Relaxed structures from a DFT study of interstitial H near the interface of SiO2 on 4H-SiC(1-100)

They can include metastable forms and reference structures, such as a clean host or a free molecule. Learned potentials proposed many of the starting structures, and made any amorphous part.

A periodic cell (C160H9O138Si224, charge -1), relaxed in HSE06:
531
Lattice="12.3112 10.0772 0 -12.3112 10.0772 0 -0.1149 0.7693 25.09" pbc="T T T"
Si -4.682 5.166 0.197
Si 4.531 5.277 0.183
C -4.543 7.072 0.211
C 7.77 7.072 0.209
C -7.695 7.193 0.159
C 4.614 7.192 0.166
H -9.262 10.032 0.185
H 3.047 10.027 0.187
Si -4.683 15.243 0.195
Si 4.534 15.355 0.177
Si 1.486 5.296 0.334
C 1.499 7.186 0.26
Si 1.486 15.373 0.327
C 1.499 17.263 0.25
Si -1.555 5.147 0.369
C -1.565 7.039 0.378
Si -1.558 15.223 0.368
C -1.564 17.115 0.376
Si 3.035 2.787 1.133
C -3.152 4.542 1.139
Si -9.243 7.764 1.138
Si -6.138 7.771 1.066
Si 3.067 7.762 1.146
Si 6.173 7.769 1.067
Si 6.105 12.768 1.149
Si 3.035 12.863 1.127
C -3.155 14.619 1.141
C -6.231 14.654 1.061
C 6.081 14.653 1.058
Si -3.118 2.697 1.241
Si -0.007 2.65 1.174
C -0.003 4.537 1.19
C 3.043 4.679 1.197
Si -3.091 7.757 1.213
Si -0.025 7.762 1.197
Si 9.221 7.756 1.212
C -9.256 9.632 1.208
C -0.069 9.64 1.21
C 3.053 9.63 1.21
C -6.135 9.655 1.175
C -3.112 9.653 1.198
C 6.177 9.653 1.174
C 9.201 9.653 1.195
Si -0.009 12.728 1.173
Si -6.207 12.769 1.154
Si -3.12 12.775 1.244
C -0.004 14.614 1.185
C 3.044 14.756 1.188
Si -0.024 17.838 1.193
C -0.067 19.717 1.208
C 1.539 2.089 2.041
Si -7.709 10.282 2.036
Si 4.602 10.28 2.034
C -7.753 12.181 2.015
C 1.539 12.165 2.035
C 4.559 12.179 2.009
C -1.559 2.081 2.082
Si -10.8 10.273 2.053
Si -4.639 10.268 2.106
Si -1.581 10.265 2.111
Si 1.509 10.272 2.053
Si 7.674 10.267 2.103
Si 10.732 10.264 2.108
C -4.672 12.164 2.081
C -1.561 12.159 2.083
C 7.641 12.163 2.076
Si -6.192 5.218 2.879
Si -3.123 5.213 2.924
Si 6.118 5.218 2.886
C -6.153 7.117 2.86
C 3.064 7.139 2.93
C 6.157 7.117 2.862
Si -3.125 15.29 2.927
C -0.016 17.18 2.948
C 3.067 17.218 2.921
Si -0.019 5.202 2.961
Si 3.057 5.252 2.962
C -3.096 7.109 2.959
C -0.018 7.103 2.953
Si -0.02 15.279 2.957
Si 3.057 15.33 2.95
C -3.095 17.186 2.958
Si -1.56 2.705 3.842
Si 1.525 2.709 3.825
C -4.659 4.595 3.804
C -1.576 4.592 3.821
C 4.596 4.603 3.817
Si -4.64 7.738 3.819
Si -1.556 7.734 3.846
Si 1.523 7.748 3.833
Si 7.672 7.735 3.822
Si -7.697 7.755 3.789
Si 4.614 7.752 3.794
C -10.799 9.638 3.826
C -7.705 9.644 3.813
C 1.51 9.636 3.828
C 4.605 9.641 3.811
Si -7.731 12.789 3.81
Si -4.653 12.786 3.842
Si -1.563 12.783 3.844
Si 1.524 12.785 3.818
Si 4.58 12.788 3.801
Si 7.66 12.784 3.835
C -4.661 14.673 3.811
C -1.577 14.67 3.82
C 1.526 14.675 3.836
C 4.596 14.679 3.805
Si -1.554 17.809 3.844
Si 1.525 17.827 3.826
C 1.522 4.598 3.85
C -4.635 9.626 3.857
C -1.568 9.622 3.863
C 7.677 9.624 3.853
C 10.746 9.622 3.86
Si -0.019 0.187 4.725
C -0.019 2.084 4.712
Si -9.252 10.265 4.707
Si -6.178 10.269 4.719
Si -3.101 10.263 4.743
Si -0.022 10.264 4.726
Si 3.058 10.262 4.704
Si 6.133 10.264 4.714
Si 9.213 10.259 4.738
C -9.257 12.161 4.708
C -6.192 12.162 4.702
C -3.105 12.159 4.723
C -0.018 12.159 4.706
C 3.054 12.158 4.698
C 6.121 12.158 4.691
C 9.209 12.158 4.718
Si -4.645 5.229 5.587
Si -1.567 5.228 5.599
Si 1.518 5.228 5.625
Si 4.602 5.228 5.599
C -7.701 7.127 5.572
C -4.637 7.12 5.591
C -1.558 7.118 5.613
C 1.521 7.122 5.612
C 4.607 7.125 5.579
C 7.675 7.119 5.593
Si -4.645 15.303 5.599
Si -1.567 15.303 5.602
Si 1.521 15.306 5.607
Si 4.6 15.307 5.582
C -1.554 17.195 5.61
C 1.527 17.201 5.602
Si -3.094 2.707 6.492
Si -0.025 2.709 6.487
C -3.101 4.597 6.478
C -0.035 4.598 6.495
C 3.064 4.598 6.505
Si -9.24 7.745 6.482
Si -3.099 7.748 6.492
Si -0.023 7.745 6.504
Si 3.068 7.742 6.489
Si 6.142 7.743 6.483
Si -6.169 7.751 6.476
C -9.253 9.635 6.482
C -6.171 9.638 6.486
C -3.093 9.635 6.508
C -0.022 9.631 6.496
C 3.056 9.631 6.479
C 6.139 9.632 6.481
C 9.222 9.633 6.501
Si -9.257 12.785 6.483
Si -6.177 12.787 6.476
Si -3.096 12.787 6.5
Si -0.025 12.787 6.478
Si 3.052 12.784 6.469
Si 6.133 12.783 6.458
C -6.181 14.674 6.483
C -3.102 14.675 6.487
C -0.021 14.676 6.472
C 3.067 14.676 6.487
C 6.129 14.671 6.461
Si -3.095 17.819 6.494
Si -0.016 17.822 6.496
C -0.018 19.711 6.493
C -7.715 12.16 7.341
C 1.507 12.158 7.348
C 4.598 12.155 7.322
C 7.671 12.158 7.348
C -1.552 2.091 7.39
C 1.506 2.082 7.362
Si -10.794 10.265 7.377
Si -7.712 10.266 7.363
Si -4.632 10.274 7.382
Si -1.552 10.272 7.395
Si 1.515 10.264 7.373
Si 4.598 10.259 7.355
Si 7.68 10.262 7.37
Si 10.761 10.269 7.389
C -4.64 12.165 7.366
C -1.549 12.166 7.384
C -6.158 7.121 8.241
C 6.151 7.117 8.248
Si 6.131 15.306 8.23
Si -3.099 5.232 8.257
Si -0.044 5.228 8.277
Si 3.067 5.224 8.296
C -3.098 7.125 8.262
C -0.033 7.12 8.283
C 3.068 7.118 8.274
Si -6.166 15.3 8.268
Si -3.09 15.301 8.281
Si -0.026 15.305 8.252
Si 3.069 15.303 8.274
C -3.09 17.199 8.26
C -0.016 17.2 8.268
C 3.077 17.198 8.264
Si 1.497 2.699 9.134
C -4.649 4.598 9.089
C 1.491 4.589 9.143
Si -7.678 7.739 9.142
Si 4.631 7.728 9.149
C -7.704 9.623 9.126
C -4.623 9.642 9.148
C 1.509 9.63 9.148
C 4.605 9.614 9.118
C 7.69 9.632 9.136
Si -7.705 12.789 9.101
Si -4.628 12.803 9.147
Si 1.497 12.778 9.116
Si 4.604 12.782 9.074
Si 7.671 12.787 9.115
C -4.644 14.686 9.147
C 1.51 14.668 9.128
Si 1.527 17.822 9.145
Si -1.551 2.715 9.18
C -1.581 4.606 9.196
C 4.619 4.598 9.189
Si 1.516 7.745 9.15
Si 7.687 7.738 9.154
Si -4.63 7.758 9.15
Si -1.578 7.754 9.174
C -10.798 9.633 9.153
C -1.546 9.64 9.169
C 10.769 9.642 9.158
Si -1.55 12.803 9.174
C -1.532 14.69 9.152
C 4.622 14.673 9.159
Si -1.562 17.824 9.163
C -9.251 12.129 9.929
C 3.063 12.123 9.898
Si -9.241 10.232 10.012
Si 3.069 10.227 10.001
Si -6.172 10.281 10.002
Si -3.081 10.295 10.044
Si 6.14 10.259 9.988
Si 9.227 10.278 10.028
C 6.119 12.145 9.95
C -6.192 12.164 9.982
C -3.093 12.163 10.018
C 9.204 12.161 10.006
C -0.007 2.098 10.105
Si -0.015 10.276 10.076
C -0.001 12.176 10.089
Si -0.017 20.346 10.077
Si -4.661 5.237 10.837
Si 1.474 5.237 10.907
C -7.633 7.116 10.925
C -4.627 7.138 10.93
C 1.511 7.128 10.925
C 4.669 7.113 10.935
C 7.697 7.138 10.93
Si 1.495 15.309 10.897
C -1.577 17.225 10.945
C 1.535 17.203 10.918
Si 4.666 5.22 11.014
Si -1.601 5.256 10.997
C -1.605 7.15 10.971
Si -4.574 15.296 10.964
Si -1.593 15.311 10.974
Si 4.659 15.298 10.973
Si -9.269 12.782 11.634
Si 3.044 12.774 11.595
C 3.017 4.594 11.735
Si 6.076 12.746 11.704
Si -6.222 12.781 11.747
C -3.072 14.672 11.741
C 3.047 14.662 11.724
C -3.192 4.56 11.769
Si 3.107 7.696 11.765
Si -6.128 7.819 11.826
Si -0.042 7.767 11.793
Si 6.193 7.792 11.82
C -9.224 9.57 11.792
C 3.08 9.568 11.781
C -6.163 9.693 11.765
C -3.078 9.698 11.826
C 6.146 9.671 11.751
C 9.235 9.704 11.806
Si 9.212 12.757 11.78
Si -3.071 12.865 11.793
C 6.215 14.622 11.847
Si -0.028 17.827 11.781
Si 3.12 17.773 11.766
Si -3.105 17.898 11.823
Si -0.009 2.748 11.924
C -0.064 4.646 11.906
Si -3.132 7.829 11.86
C -0.012 9.627 11.873
Si -0.004 12.833 11.902
C -6.092 14.645 11.939
C -0.021 14.722 11.886
C -0.017 19.694 11.869
Si 4.601 10.273 12.636
C 1.623 12.126 12.632
C -7.793 12.188 12.631
C -4.665 12.225 12.617
C 4.522 12.165 12.579
C 7.61 12.186 12.628
C 1.616 2.035 12.667
C -1.574 2.084 12.702
Si -10.743 10.208 12.673
Si 1.577 10.222 12.677
Si -7.712 10.295 12.658
Si 7.662 10.312 12.659
Si -4.638 10.361 12.658
C -1.557 12.171 12.696
Si -1.543 10.309 12.775
Si 10.762 10.288 12.773
O -3.611 4.94 13.124
O 3.229 6.93 13.222
O 3.286 16.995 13.217
O -0.147 7.107 13.291
O -0.079 17.168 13.281
Si 2.896 5.346 13.43
O 6.401 7.463 13.442
Si 2.983 15.406 13.427
O -5.918 7.511 13.454
O -3.335 7.569 13.491
Si 7.162 14.518 13.507
H -3.373 15.369 13.504
O -3.264 17.684 13.453
Si 0.002 5.512 13.588
Si 0.074 15.57 13.572
H -1.645 2.469 13.727
H -1.615 12.562 13.72
Si -5.325 14.52 13.748
O 2.122 12.604 13.915
O -4.867 12.927 13.857
O 7.325 12.908 13.863
O 2.102 2.438 13.981
H 4.638 9.822 14.042
H -7.68 9.825 14.058
Si 3.759 12.852 14.106
O 1.471 5.272 14.171
O -10.602 9.676 14.198
O -4.684 9.738 14.171
O 1.748 9.717 14.211
O 7.629 9.67 14.154
Si -8.584 12.857 14.175
O 1.555 15.32 14.162
O -4.081 15.452 14.178
O 3.799 4.398 14.348
Si 7.698 8.029 14.293
Si -4.644 8.114 14.316
O 3.995 14.477 14.309
O -1.479 9.84 14.352
O 10.807 9.846 14.356
O -0.997 5.071 14.78
O -0.925 15.158 14.779
O -5.655 5.11 14.854
O -6.266 14.727 15.016
O 4.168 12.159 15.482
O -8.052 12.25 15.558
Si 1.715 19.053 15.644
Si 1.776 9.003 15.656
O 2.816 7.751 15.754
O 2.739 17.792 15.751
O -4.645 7.833 15.91
O 7.638 7.804 15.893
O 0.248 8.53 15.942
Si -1.113 9.42 15.874
O 0.19 18.591 15.944
Si -1.166 19.484 15.88
Si -1.044 4.66 16.342
Si -0.975 14.756 16.343
O -1.348 3.072 16.436
O -7.271 6.41 16.411
O -1.281 13.169 16.439
Si 6.079 15.244 16.358
Si -6.343 15.132 16.547
O 5.073 6.41 16.627
O -2.342 8.687 16.598
O -2.387 18.735 16.593
O -10.09 10.078 16.731
Si -8.366 7.506 16.822
O 2.283 10.099 16.753
O -0.78 10.695 16.791
O 11.46 10.676 16.813
Si 3.969 7.536 16.887
Si 4.182 12.919 16.909
O 5.472 13.862 16.931
Si -8.187 12.918 17.029
O 2.846 3.828 17.077
O 0.364 4.916 17.136
O -2.261 5.42 17.058
O -7.752 9.011 17.099
O 4.614 9.03 17.147
O 2.95 13.943 17.114
O 0.449 15.007 17.116
O -4.865 15.256 17.113
O -2.171 15.512 17.099
Si 8.468 8.325 17.208
Si -3.795 8.36 17.222
O -4.959 5.312 17.293
O -6.964 13.889 17.391
Si -0.685 2.022 17.472
Si -0.611 12.113 17.459
O 0.853 2.417 17.748
Si -8.807 10.114 17.725
Si 3.575 10.162 17.738
O 0.933 12.51 17.722
Si 1.446 3.921 17.842
Si 1.521 14.015 17.839
O 4.17 11.659 17.93
Si -3.547 15.569 17.944
Si -3.561 5.537 18.007
O -4.532 9.639 17.952
O 7.761 9.613 17.958
O -8.26 11.611 17.982
O 3.17 7.153 18.249
O 3.248 17.13 18.218
O -3.632 7.15 18.327
O -3.71 17.169 18.289
O -1.357 2.147 18.93
O -1.282 12.212 18.918
O -3.474 4.367 19.147
O -3.494 14.425 19.113
O -9.212 9.537 19.184
O 3.161 9.637 19.218
O 1.749 4.346 19.372
O 1.774 14.43 19.379
Si -4.317 10.201 19.491
Si 7.994 10.19 19.488
Si -9.006 7.969 19.553
Si 3.295 8.057 19.585
O -2.749 9.789 19.641
O 9.562 9.77 19.633
O -4.453 11.857 19.782
O 7.865 11.854 19.775
O -7.522 7.768 20.146
O 4.779 7.791 20.159
Si -3.79 13.33 20.295
Si 8.519 13.326 20.311
O -0.639 8.176 20.386
O -5.33 9.31 20.45
O -0.623 18.248 20.372
Si -1.077 2.176 20.526
O 2.059 7.657 20.513
O 6.985 9.312 20.464
Si -1.055 12.25 20.519
O 2.07 17.626 20.477
Si -1.668 9.389 20.765
Si -1.658 19.457 20.753
Si 1.17 4.351 20.878
Si 1.179 14.422 20.88
O 0.149 3.104 21.007
O 11.502 10.737 21.037
O 0.176 13.164 21.013
O -2.449 2.804 21.102
O 0.378 5.759 21.079
Si 0.591 7.366 21.103
Si -6.228 8.068 21.059
Si 6.081 8.072 21.068
O -0.813 10.738 21.055
O -2.432 12.891 21.065
O 0.352 15.811 21.087
Si 0.595 17.415 21.088
O -5.402 6.68 21.248
O 6.901 6.68 21.249
O -4.547 14.269 21.425
O 7.749 14.264 21.433
O 2.399 4.148 21.953
O -2.658 8.985 21.968
O 9.672 8.983 21.965
O 2.412 14.229 21.951
Si -4.533 5.65 22.166
Si -4.532 15.73 22.161
O -3.095 16.514 22.348
O -3.095 6.433 22.354
O -6.839 8.358 22.519
O 5.475 8.355 22.532
O 0.609 7.905 22.612
O 0.63 17.982 22.587
Si -2.955 7.891 23.083
O -9.375 8.984 23.136
O 2.934 8.979 23.143
Si -2.948 17.97 23.08
Si 2.73 4.513 23.5
Si 2.736 14.591 23.497
Si -7.835 8.938 23.624
Si 4.473 8.936 23.631
O -5.004 5.473 23.721
Si 1.407 8.799 23.672
O -11.546 10.306 23.701
O 0.768 10.309 23.708
O -5.001 15.55 23.718
Si 1.409 18.875 23.661
O 4.082 5.421 23.762
O -7.334 10.497 23.756
O 4.973 10.496 23.758
O 4.088 15.499 23.757
O 1.454 5.429 23.924
O -4.325 8.236 23.926
O 7.995 8.24 23.926
O -1.815 10.95 23.917
O 10.498 10.949 23.914
O -4.658 10.979 23.883
O 7.654 10.979 23.881
O 1.457 15.505 23.919
H -1.617 5.504 24.047
H -1.625 15.579 24.045
O -1.683 8.114 24.064
O -1.673 18.187 24.061
Si -0.325 1.04 24.585
O 2.855 3.27 24.576
Si -0.327 11.118 24.587
Si -6.132 11.196 24.576
Si 6.179 11.194 24.574
Si -3.237 11.286 24.626
Si 9.076 11.286 24.623
O 2.858 13.346 24.57
O -0.087 2.656 24.785
O -0.091 12.734 24.784
O -6.347 12.803 24.765
O 5.966 12.801 24.761
O -3.227 12.906 24.833
O 9.087 12.905 24.831
